Relaxed surfaces of AlPBe2Se2 (Cmc21)

Miller indices refer to the conventional cell with roughly a = 11.2 Å, b = 6.4 Å, c = 6.1 Å. A slab's termination, or an adsorbate's site, needn't be the most stable one. Unless it was free, the lattice is the bulk crystal's, which may come from another functional.

A (100) slab (4 Al, 8 Be, 4 P and 8 Se atoms), relaxed in r2SCAN:
24
Lattice="6.1341 0 0 0 6.4402 0 0 0 23.391" pbc="T T F"
Se 0.893 2.183 6.886
Se 3.96 4.257 6.886
Be 2.956 2.438 7.509
Be 6.023 4.002 7.509
Al 0.043 1.034 8.84
Al 3.11 5.407 8.84
P 3.844 1.176 8.916
P 0.777 5.264 8.916
Be 3.189 2.115 10.742
Be 0.122 4.325 10.742
Se 0.907 2.194 10.838
Se 3.974 4.247 10.838
Se 3.974 1.026 12.553
Be 0.122 1.105 12.649
Be 3.189 5.335 12.649
Se 0.907 5.414 12.553
P 0.777 2.044 14.475
P 3.844 4.396 14.475
Al 3.11 2.186 14.551
Al 0.043 4.254 14.551
Be 6.023 0.782 15.882
Be 2.956 5.658 15.882
Se 3.96 1.037 16.505
Se 0.893 5.403 16.505
